Relaxed structures from a DFT study of these cases:
- the reaction Al(hfac)* + F* + Hhfac(g) → Al(hfac)2* + HF(g) at a top Al atom (originally bonded to 3 F and 3 O) on fluorinated α-Al2O3(0001), with 10.2 F per nm²
- the reaction Al(hfac)2* + F* → Al vacancy + AlF(hfac)2(g) at a top Al atom (originally bonded to 3 F and 3 O) on fluorinated α-Al2O3(0001), with 10.2 F per nm²
- the reaction Al* + 3 F* → Al vacancy + AlF3(g) at a top Al atom (originally bonded to 3 F and 3 O) on fluorinated α-Al2O3(0001), with 10.2 F per nm²
- the reaction Al* + 3 F* + 2 Hhfac(g) → Al vacancy + AlF(hfac)2(g) + 2 HF(g) at a top Al atom (originally bonded to 3 F and 3 O) on fluorinated α-Al2O3(0001), with 10.2 F per nm²
- a top Al atom (originally bonded to 3 F and 3 O) carrying 1 hfac (the surface has 1 F fewer) on fluorinated α-Al2O3(0001), with 10.2 F per nm²
- a top Al atom (originally bonded to 3 F and 3 O) carrying 2 hfac (the surface has 2 F fewer) on fluorinated α-Al2O3(0001), with 10.2 F per nm²

They can include metastable forms and reference structures, such as a clean host or a free molecule. Learned potentials proposed many of the starting structures, and made any amorphous part.

A slab (Al56C10F38H2O74), relaxed in r2SCAN+rVV10 with the first 42 atoms held:
180
Lattice="12.5758 0 0 -6.2879 10.891 0 0 0 30" pbc="T T F"
F 8.126 1.446 6.001
F 3.639 3.002 6.001
F -0.848 4.56 6
F 7.23 6.113 6.001
F 2.74 7.672 6
F -1.755 9.225 6
F 6.331 10.783 6
Al 0.031 0.167 7.603
Al 8.114 1.724 7.604
Al 3.624 3.28 7.603
Al -0.867 4.836 7.604
Al 7.217 6.391 7.604
Al 2.726 7.947 7.604
Al -1.766 9.503 7.603
F 8.436 0.029 8.319
F 3.944 1.584 8.319
F -0.547 3.14 8.318
F 7.538 4.697 8.318
F 3.046 6.253 8.318
F -1.445 7.808 8.318
F 6.639 9.364 8.318
O 11.106 0.622 8.385
O 1.325 1.072 8.357
O 6.614 2.178 8.385
O 9.409 2.628 8.357
O 2.123 3.734 8.385
O 4.918 4.184 8.357
O -2.368 5.29 8.385
O 0.427 5.74 8.357
O 5.716 6.846 8.385
O -4.065 7.295 8.357
O 1.225 8.402 8.385
O 4.02 8.852 8.357
O -3.267 9.957 8.384
O -0.472 10.407 8.357
Al 5.508 1.033 9.221
Al 1.017 2.589 9.221
Al 9.102 4.145 9.221
Al 4.61 5.701 9.221
Al 0.118 7.257 9.221
Al -4.372 8.813 9.221
Al 3.712 10.369 9.221
Al 2.669 0.475 9.542
Al 10.749 2.032 9.535
Al 6.254 3.583 9.549
Al 1.765 5.133 9.546
Al -2.729 6.693 9.542
Al 5.36 8.245 9.538
Al 0.867 9.807 9.537
O 4.298 0.109 10.468
O 6.817 0.523 10.496
O 9.616 0.905 10.468
O -0.206 1.673 10.462
O 2.325 2.083 10.487
O 5.129 2.454 10.478
O 7.882 3.227 10.467
O 10.411 3.644 10.489
O 0.623 4.011 10.477
O 3.39 4.778 10.46
O 5.918 5.198 10.479
O 8.714 5.572 10.479
O -1.11 6.337 10.47
O 1.42 6.746 10.476
O 4.223 7.12 10.461
O 6.985 7.889 10.468
O -3.066 8.307 10.485
O -0.273 8.685 10.468
O 2.496 9.442 10.46
O 5.022 9.86 10.482
O -4.758 10.236 10.468
Al 0.023 0.02 11.277
Al 8.095 1.574 11.299
Al 3.61 3.127 11.317
Al -0.89 4.684 11.311
Al 7.187 6.229 11.311
Al 2.71 7.77 11.275
Al -1.784 9.351 11.282
Al 0.9 2.605 11.831
Al 8.95 4.181 11.827
Al 4.475 5.688 11.826
Al -0.02 7.243 11.812
Al -4.499 8.799 11.816
Al 3.591 10.341 11.794
Al 5.396 1.057 11.85
O 8.4 0.156 12.635
O 11.181 0.485 12.603
O 1.073 0.942 12.634
O 3.873 1.677 12.644
O 9.2 2.53 12.629
O 2.193 3.616 12.633
O 4.705 4.056 12.631
O 0.197 5.603 12.631
O 5.767 6.735 12.633
O 8.3 7.159 12.644
O 1.274 8.289 12.59
O 3.809 8.688 12.62
O -3.208 9.858 12.617
O 6.712 2.054 12.672
O -0.63 3.227 12.683
O 7.442 4.804 12.666
O -2.306 5.15 12.679
O 2.958 6.347 12.652
O -1.52 7.924 12.659
O 6.564 9.46 12.653
O -0.679 10.287 12.695
Al 10.767 2.068 13.414
Al 2.68 0.571 13.518
Al 0.975 9.895 13.491
Al 1.808 5.193 13.638
Al -2.671 6.792 13.62
Al 5.417 8.322 13.581
Al 6.298 3.662 13.674
Al 2.598 7.763 13.846
Al 8.078 1.619 13.928
Al 3.542 3.115 13.921
Al -0.952 4.681 13.932
Al 7.105 6.245 13.905
Al -1.887 9.339 13.871
Al 6.181 10.811 13.885
F 7.008 0.396 14.677
O 2.433 1.97 14.699
F 5.091 2.735 14.732
F 8.706 5.698 14.717
O 1.489 6.685 14.73
O 6.782 7.788 14.747
O -3.018 8.26 14.738
O 2.284 9.296 14.666
O 4.994 9.728 14.735
F -2.275 10.827 14.712
O 9.679 1.139 14.818
O 7.717 3.109 14.819
F 0.581 4.279 14.755
O 3.185 4.645 14.776
O 6.003 5.144 14.779
O -1.307 6.226 14.78
F 4.152 7.232 14.818
F -0.342 8.856 14.819
O -0.403 1.451 14.862
O -2.028 3.511 14.917
O -4.887 10.552 14.949
Al 3.477 10.332 15.428
Al 4.478 5.539 15.508
Al -0.006 7.155 15.477
Al -4.54 8.802 15.469
Al 1.223 1.358 15.744
Al 8.909 3.997 15.741
Al 10.905 2.028 16.034
O 2.137 10.452 16.808
O 10.89 0.298 16.998
O 0.023 2.485 16.965
F 9.61 2.668 17.003
F 8.544 4.934 17.053
F 4.354 5.744 17.139
F 0.112 7.451 17.095
F -4.53 8.858 17.119
O 2.345 1.251 17.204
F -1.089 4.949 17.31
F 4.94 2.041 17.798
C 0.504 3.32 17.843
F -0.21 10.187 17.903
C 2.612 2.171 18.012
C 2.151 10.321 18.039
C 4.469 10.819 18.249
C 1.784 3.264 18.325
C -0.471 4.383 18.355
F -5.761 10.774 18.474
C 3.972 2.013 18.712
C 0.793 10.215 18.756
C 3.331 10.332 18.816
H 2.129 4.017 19.014
F -1.403 3.818 19.127
F 0.155 5.318 19.054
C 11.98 0.094 19.15
F 4.005 0.841 19.349
F 0.772 9.12 19.523
F 6.944 0.395 19.561
F -0.555 1.349 19.645
F 4.189 2.986 19.599
H 3.311 10.065 19.86
F 5.649 10.147 20.184

A slab (Al56C10F38H2O74), relaxed in r2SCAN+rVV10 with the first 42 atoms held:
180
Lattice="12.5758 0 0 -6.2879 10.891 0 0 0 30" pbc="T T F"
F 8.126 1.446 6.001
F 3.639 3.002 6.001
F -0.848 4.56 6
F 7.23 6.113 6.001
F 2.74 7.672 6
F -1.755 9.225 6
F 6.331 10.783 6
Al 0.031 0.167 7.603
Al 8.114 1.724 7.604
Al 3.624 3.28 7.603
Al -0.867 4.836 7.604
Al 7.217 6.391 7.604
Al 2.726 7.947 7.604
Al -1.766 9.503 7.603
F 8.436 0.029 8.319
F 3.944 1.584 8.319
F -0.547 3.14 8.318
F 7.538 4.697 8.318
F 3.046 6.253 8.318
F -1.445 7.808 8.318
F 6.639 9.364 8.318
O 11.106 0.622 8.385
O 1.325 1.072 8.357
O 6.614 2.178 8.385
O 9.409 2.628 8.357
O 2.123 3.734 8.385
O 4.918 4.184 8.357
O -2.368 5.29 8.385
O 0.427 5.74 8.357
O 5.716 6.846 8.385
O -4.065 7.295 8.357
O 1.225 8.402 8.385
O 4.02 8.852 8.357
O -3.267 9.957 8.384
O -0.472 10.407 8.357
Al 5.508 1.033 9.221
Al 1.017 2.589 9.221
Al 9.102 4.145 9.221
Al 4.61 5.701 9.221
Al 0.118 7.257 9.221
Al -4.372 8.813 9.221
Al 3.712 10.369 9.221
Al 2.67 0.477 9.543
Al 10.75 2.028 9.54
Al 6.251 3.582 9.548
Al 1.766 5.132 9.548
Al -2.728 6.694 9.536
Al 5.358 8.248 9.54
Al 0.868 9.807 9.537
O 4.301 0.106 10.469
O 6.818 0.52 10.496
O 9.618 0.907 10.476
O -0.203 1.669 10.469
O 2.325 2.082 10.49
O 5.129 2.452 10.478
O 7.881 3.224 10.466
O 10.408 3.641 10.487
O 0.622 4.008 10.479
O 3.386 4.777 10.464
O 5.916 5.199 10.472
O 8.712 5.571 10.469
O -1.11 6.335 10.462
O 1.42 6.747 10.475
O 4.218 7.124 10.461
O 6.985 7.894 10.461
O -3.065 8.305 10.482
O -0.272 8.684 10.464
O 2.498 9.446 10.46
O 5.022 9.869 10.49
O -4.752 10.241 10.471
Al 0.031 0.019 11.294
Al 8.089 1.571 11.308
Al 3.609 3.122 11.329
Al -0.893 4.683 11.298
Al 7.185 6.232 11.29
Al 2.708 7.777 11.283
Al -1.782 9.348 11.28
Al 0.896 2.605 11.842
Al 8.939 4.174 11.815
Al 4.464 5.691 11.825
Al -0.011 7.236 11.804
Al -4.496 8.806 11.813
Al 3.601 10.353 11.8
Al 5.396 1.05 11.85
O 8.404 0.158 12.643
O 11.191 0.51 12.638
O 3.88 1.671 12.646
O 9.183 2.526 12.631
O 4.702 4.058 12.624
O 7.431 4.808 12.645
O 0.192 5.595 12.618
O 5.759 6.749 12.614
O 8.297 7.154 12.629
O -1.51 7.913 12.648
O 1.274 8.286 12.582
O 3.806 8.704 12.632
O 6.576 9.482 12.641
O -3.19 9.848 12.612
O 1.081 0.96 12.666
O 6.71 2.042 12.672
O -0.644 3.213 12.691
O 2.193 3.602 12.654
O -2.319 5.146 12.662
O 2.952 6.351 12.653
O -0.67 10.276 12.701
Al 10.728 2.077 13.449
Al 2.708 0.554 13.531
Al 0.976 9.895 13.484
Al 6.282 3.664 13.645
Al -2.666 6.787 13.581
Al 5.431 8.349 13.567
Al 1.811 5.186 13.651
Al 8.079 1.606 13.949
Al -0.946 4.669 13.902
Al 7.07 6.253 13.867
Al 2.583 7.76 13.859
Al -1.874 9.312 13.875
Al 6.208 10.865 13.915
Al 3.544 3.108 13.951
F 7.015 0.392 14.707
F 5.109 2.738 14.725
F 0.576 4.275 14.732
F 8.652 5.676 14.714
O 1.47 6.679 14.729
O 6.786 7.782 14.73
O -3.018 8.223 14.715
O 2.233 9.296 14.669
O 5.056 9.745 14.717
F -2.239 10.791 14.72
O 2.516 1.92 14.758
O 7.693 3.135 14.784
O 10.487 3.496 14.845
O 3.196 4.656 14.775
O 5.999 5.149 14.761
O -1.338 6.187 14.763
F 4.143 7.249 14.811
O 9.703 1.109 14.861
F -0.362 8.806 14.854
O -4.83 10.521 14.901
O -0.334 1.498 15.048
Al 3.513 10.238 15.371
Al 4.481 5.556 15.518
Al -0.034 7.1 15.486
Al -4.531 8.785 15.45
Al 8.907 4.063 15.609
Al 1.328 1.262 15.788
Al 10.947 2.21 16.132
O 9.251 2.643 16.924
O 9.196 5.154 16.991
F 3.31 10.011 17.011
O -0.756 3.536 17.08
F 4.49 5.786 17.141
F -0.071 7.182 17.128
F -4.455 8.832 17.097
F 1.413 1.372 17.416
F 6.478 1.626 17.419
O 11.25 1.03 17.503
F 6.947 3.72 17.719
F 1.67 4.36 17.725
C 8.683 2.132 17.977
C -0.663 4.327 18.055
C -2.915 5.398 18.141
C 7.203 2.476 18.151
C 10.545 0.699 18.484
F 7.564 6.459 18.476
C -1.661 5.101 18.649
C 0.746 4.371 18.683
C 9.288 1.247 18.82
F 5.722 9.756 18.754
C 8.69 6.139 19.084
F 6.828 2.381 19.422
F 0.929 5.449 19.446
C 4.879 10.53 19.406
F 0.901 3.284 19.454
H -1.397 5.595 19.574
F -3.327 7.232 19.603
H 8.747 0.859 19.668
F 3.936 9.783 19.984
F 8.395 5.3 20.106
F 11.832 0.296 20.376

A slab (Al56C10F38H2O74), relaxed in r2SCAN+rVV10 with the first 42 atoms held:
180
Lattice="12.5758 0 0 -6.2879 10.891 0 0 0 30" pbc="T T F"
F 8.126 1.446 6.001
F 3.639 3.002 6.001
F -0.848 4.56 6
F 7.23 6.113 6.001
F 2.74 7.672 6
F -1.755 9.225 6
F 6.331 10.783 6
Al 0.031 0.167 7.603
Al 8.114 1.724 7.604
Al 3.624 3.28 7.603
Al -0.867 4.836 7.604
Al 7.217 6.391 7.604
Al 2.726 7.947 7.604
Al -1.766 9.503 7.603
F 8.436 0.029 8.319
F 3.944 1.584 8.319
F -0.547 3.14 8.318
F 7.538 4.697 8.318
F 3.046 6.253 8.318
F -1.445 7.808 8.318
F 6.639 9.364 8.318
O 11.106 0.622 8.385
O 1.325 1.072 8.357
O 6.614 2.178 8.385
O 9.409 2.628 8.357
O 2.123 3.734 8.385
O 4.918 4.184 8.357
O -2.368 5.29 8.385
O 0.427 5.74 8.357
O 5.716 6.846 8.385
O -4.065 7.295 8.357
O 1.225 8.402 8.385
O 4.02 8.852 8.357
O -3.267 9.957 8.384
O -0.472 10.407 8.357
Al 5.508 1.033 9.221
Al 1.017 2.589 9.221
Al 9.102 4.145 9.221
Al 4.61 5.701 9.221
Al 0.118 7.257 9.221
Al -4.372 8.813 9.221
Al 3.712 10.369 9.221
Al 2.672 0.477 9.54
Al 10.75 2.033 9.538
Al 6.25 3.583 9.544
Al -2.726 6.692 9.539
Al 5.359 8.246 9.539
Al 0.867 9.805 9.537
Al 1.763 5.132 9.552
O 4.3 0.103 10.468
O 6.818 0.517 10.487
O 9.616 0.903 10.472
O -0.206 1.669 10.471
O 2.322 2.082 10.49
O 5.124 2.45 10.47
O 7.877 3.23 10.455
O 10.414 3.645 10.49
O 0.62 4.008 10.486
O 3.383 4.779 10.462
O 5.915 5.198 10.471
O 8.716 5.574 10.473
O -1.11 6.335 10.473
O 1.419 6.75 10.485
O 4.219 7.127 10.464
O 6.99 7.894 10.461
O -3.063 8.305 10.482
O -0.266 8.682 10.472
O 2.497 9.441 10.465
O 5.019 9.866 10.491
O -4.75 10.242 10.468
Al 0.032 0.016 11.281
Al 8.082 1.576 11.286
Al 3.609 3.124 11.322
Al -0.892 4.688 11.326
Al 7.185 6.231 11.296
Al 2.71 7.773 11.291
Al -1.778 9.344 11.281
Al 5.387 1.046 11.841
Al 0.896 2.609 11.84
Al 8.939 4.184 11.817
Al 4.467 5.688 11.827
Al -0.008 7.234 11.821
Al -4.487 8.797 11.81
Al 3.59 10.354 11.793
O 8.391 0.141 12.644
O 11.185 0.51 12.639
O 3.874 1.67 12.639
O 6.698 2.039 12.644
O 9.174 2.523 12.587
O 4.696 4.05 12.612
O 7.438 4.818 12.641
O 0.196 5.592 12.636
O 5.772 6.751 12.598
O 8.311 7.156 12.641
O 1.281 8.293 12.62
O 3.802 8.713 12.649
O 6.578 9.478 12.627
O -3.19 9.846 12.61
O 1.076 0.96 12.664
O -0.638 3.211 12.708
O 2.188 3.603 12.656
O -2.316 5.131 12.691
O 2.955 6.355 12.658
O -1.512 7.912 12.656
O -0.673 10.279 12.696
Al 10.704 2.102 13.408
Al 2.712 0.552 13.519
Al 5.448 8.323 13.542
Al 0.962 9.894 13.513
Al 6.288 3.666 13.645
Al -2.658 6.777 13.612
Al 1.801 5.186 13.659
Al 8.046 1.624 13.904
Al 3.545 3.111 13.94
Al 7.096 6.238 13.881
Al 2.597 7.761 13.878
Al -1.874 9.316 13.87
Al 6.219 10.856 13.888
Al -0.973 4.639 13.972
F 7.012 0.397 14.706
O 2.505 1.924 14.749
F 5.105 2.73 14.714
O 7.716 3.137 14.718
O 5.959 5.155 14.7
O 1.486 6.681 14.747
O 6.793 7.776 14.724
O -3.001 8.235 14.742
O 5.087 9.712 14.705
F -2.234 10.8 14.712
O 9.658 1.106 14.759
F 0.574 4.267 14.771
O 3.189 4.648 14.779
F 8.685 5.71 14.771
O -1.309 6.205 14.768
F 4.157 7.249 14.796
F -0.33 8.835 14.818
O 2.259 9.303 14.761
O 10.498 3.45 14.924
O -4.815 10.509 14.87
O -0.368 1.409 15.107
Al 3.573 10.28 15.284
Al -4.529 8.778 15.444
Al 4.483 5.544 15.515
Al -0.018 7.117 15.496
Al 1.322 1.236 15.752
Al 8.72 4.112 15.811
Al 10.715 2.007 16.059
O 10.435 0.197 16.875
F 7.541 4.723 16.856
O 9.112 2.564 16.968
O -2.565 5.04 17.084
F 4.407 5.863 17.124
F 0.012 7.386 17.113
F -4.588 8.911 17.093
F 3.597 8.68 17.19
F 1.504 1.255 17.396
O -0.894 2.475 17.568
C 4.664 10.61 17.968
F 6.691 1.818 18.207
C 8.819 2.758 18.241
C 4.34 9.136 18.234
C -2.693 4.915 18.308
F 5.434 8.411 18.33
C -0.512 1.788 18.547
F 8.327 0.465 18.619
F -2.322 7.223 18.641
C 11.721 0.445 18.825
C 7.868 1.719 18.818
F 1.01 3.532 19.045
C 9.218 3.83 18.963
C -2.099 6.039 19.181
F -0.783 5.838 19.31
F 3.618 9.001 19.342
C 0.32 2.552 19.592
H 5.847 10.858 19.7
H 8.97 3.906 20.009
F 7.694 1.882 20.131
F 1.136 1.741 20.259
F -2.639 6.021 20.413
F -0.557 3.081 20.477

A slab (Al56C10F38H2O74), relaxed in r2SCAN+rVV10 with the first 42 atoms held:
180
Lattice="12.5758 0 0 -6.2879 10.891 0 0 0 30" pbc="T T F"
F 8.126 1.446 6.001
F 3.639 3.002 6.001
F -0.848 4.56 6
F 7.23 6.113 6.001
F 2.74 7.672 6
F -1.755 9.225 6
F 6.331 10.783 6
Al 0.031 0.167 7.603
Al 8.114 1.724 7.604
Al 3.624 3.28 7.603
Al -0.867 4.836 7.604
Al 7.217 6.391 7.604
Al 2.726 7.947 7.604
Al -1.766 9.503 7.603
F 8.436 0.029 8.319
F 3.944 1.584 8.319
F -0.547 3.14 8.318
F 7.538 4.697 8.318
F 3.046 6.253 8.318
F -1.445 7.808 8.318
F 6.639 9.364 8.318
O 11.106 0.622 8.385
O 1.325 1.072 8.357
O 6.614 2.178 8.385
O 9.409 2.628 8.357
O 2.123 3.734 8.385
O 4.918 4.184 8.357
O -2.368 5.29 8.385
O 0.427 5.74 8.357
O 5.716 6.846 8.385
O -4.065 7.295 8.357
O 1.225 8.402 8.385
O 4.02 8.852 8.357
O -3.267 9.957 8.384
O -0.472 10.407 8.357
Al 5.508 1.033 9.221
Al 1.017 2.589 9.221
Al 9.102 4.145 9.221
Al 4.61 5.701 9.221
Al 0.118 7.257 9.221
Al -4.372 8.813 9.221
Al 3.712 10.369 9.221
Al 2.671 0.477 9.541
Al 10.749 2.03 9.541
Al 6.253 3.582 9.547
Al 1.764 5.132 9.549
Al -2.728 6.694 9.537
Al 5.357 8.247 9.54
Al 0.867 9.807 9.537
O 4.3 0.107 10.463
O 6.82 0.52 10.495
O 9.62 0.906 10.48
O -0.206 1.67 10.471
O 2.324 2.083 10.489
O 5.131 2.453 10.474
O 7.884 3.222 10.467
O 10.409 3.639 10.49
O 0.621 4.008 10.483
O 3.386 4.778 10.464
O 5.916 5.198 10.472
O 8.714 5.57 10.469
O -1.11 6.334 10.465
O 1.42 6.745 10.476
O 4.218 7.125 10.464
O 6.984 7.895 10.461
O -3.066 8.305 10.48
O -0.272 8.683 10.464
O 2.498 9.446 10.463
O 5.021 9.87 10.494
O -4.754 10.241 10.47
Al 0.031 0.022 11.291
Al 8.091 1.571 11.309
Al 3.611 3.123 11.323
Al -0.895 4.684 11.309
Al 7.187 6.229 11.29
Al 2.705 7.777 11.284
Al -1.782 9.348 11.276
Al 5.398 1.051 11.842
Al 0.896 2.611 11.842
Al 8.946 4.171 11.817
Al 4.465 5.692 11.826
Al -0.016 7.233 11.807
Al -4.498 8.803 11.81
Al 3.6 10.354 11.802
O 3.882 1.675 12.632
O 9.189 2.523 12.643
O 4.703 4.058 12.621
O 7.436 4.804 12.639
O 0.194 5.594 12.626
O 5.762 6.746 12.614
O 8.298 7.158 12.626
O -1.518 7.912 12.649
O 1.274 8.283 12.581
O 3.81 8.704 12.639
O 6.569 9.481 12.641
O -3.193 9.848 12.604
O 8.404 0.155 12.651
O 11.185 0.512 12.656
O 1.078 0.961 12.659
O 6.713 2.04 12.666
O -0.639 3.212 12.705
O 2.194 3.608 12.654
O -2.311 5.139 12.664
O 2.953 6.351 12.661
O -0.676 10.279 12.685
Al 2.714 0.557 13.509
Al 10.733 2.089 13.471
Al 0.959 9.888 13.482
Al 6.292 3.659 13.643
Al -2.67 6.781 13.595
Al 5.432 8.339 13.566
Al 1.807 5.187 13.661
Al 8.074 1.601 13.949
Al 3.554 3.118 13.938
Al -0.947 4.667 13.924
Al 7.087 6.248 13.866
Al 2.58 7.755 13.861
Al -1.883 9.315 13.868
Al 6.209 10.859 13.908
F 7.013 0.387 14.706
O 2.525 1.927 14.733
F 5.112 2.736 14.716
F 0.581 4.272 14.746
O 6.011 5.142 14.745
F 8.684 5.688 14.677
O 1.462 6.684 14.742
O 6.784 7.779 14.725
O -3.02 8.235 14.73
O 2.236 9.3 14.659
O 5.059 9.742 14.743
F -2.236 10.801 14.704
O 7.696 3.116 14.785
O 3.203 4.659 14.783
O -1.334 6.193 14.764
F 4.143 7.247 14.824
F -0.345 8.833 14.801
O 9.707 1.113 14.889
O 10.506 3.492 14.897
O -4.821 10.518 14.873
O -0.325 1.491 15.059
Al 3.504 10.259 15.333
Al 4.505 5.544 15.514
Al -0.049 7.126 15.486
Al -4.541 8.784 15.456
Al 8.878 4.052 15.636
Al 1.35 1.25 15.749
Al 10.953 2.139 16.177
O 9.352 2.564 17.028
F 8.744 5.005 16.995
O 3.158 9.935 17.034
F 4.581 5.779 17.136
F -0.183 7.394 17.095
F -4.629 8.924 17.099
O -0.742 3.463 17.228
F 1.492 1.309 17.374
O 11.337 0.859 17.49
F 2.478 7.399 17.506
C 3.654 9.351 18.047
F 6.926 2.933 18.112
C 9.271 2.884 18.296
C -1.101 3.826 18.371
C 11.603 0.135 18.484
F 0.92 5.064 18.454
C 2.824 8.16 18.543
C 4.759 9.773 18.748
C 7.918 2.546 18.907
F 7.851 1.207 19.045
C 10.277 3.442 19.022
C -0.204 4.838 19.114
F 1.71 8.623 19.125
F -0.884 5.975 19.263
F 3.487 7.42 19.429
F 0.309 1.914 19.495
C -0.045 0.641 19.619
H 5.09 9.218 19.611
F -5.25 10.772 19.708
H 10.112 3.731 20.049
F 7.76 3.097 20.109
F 0.092 4.38 20.34
F 11.851 0.534 20.783
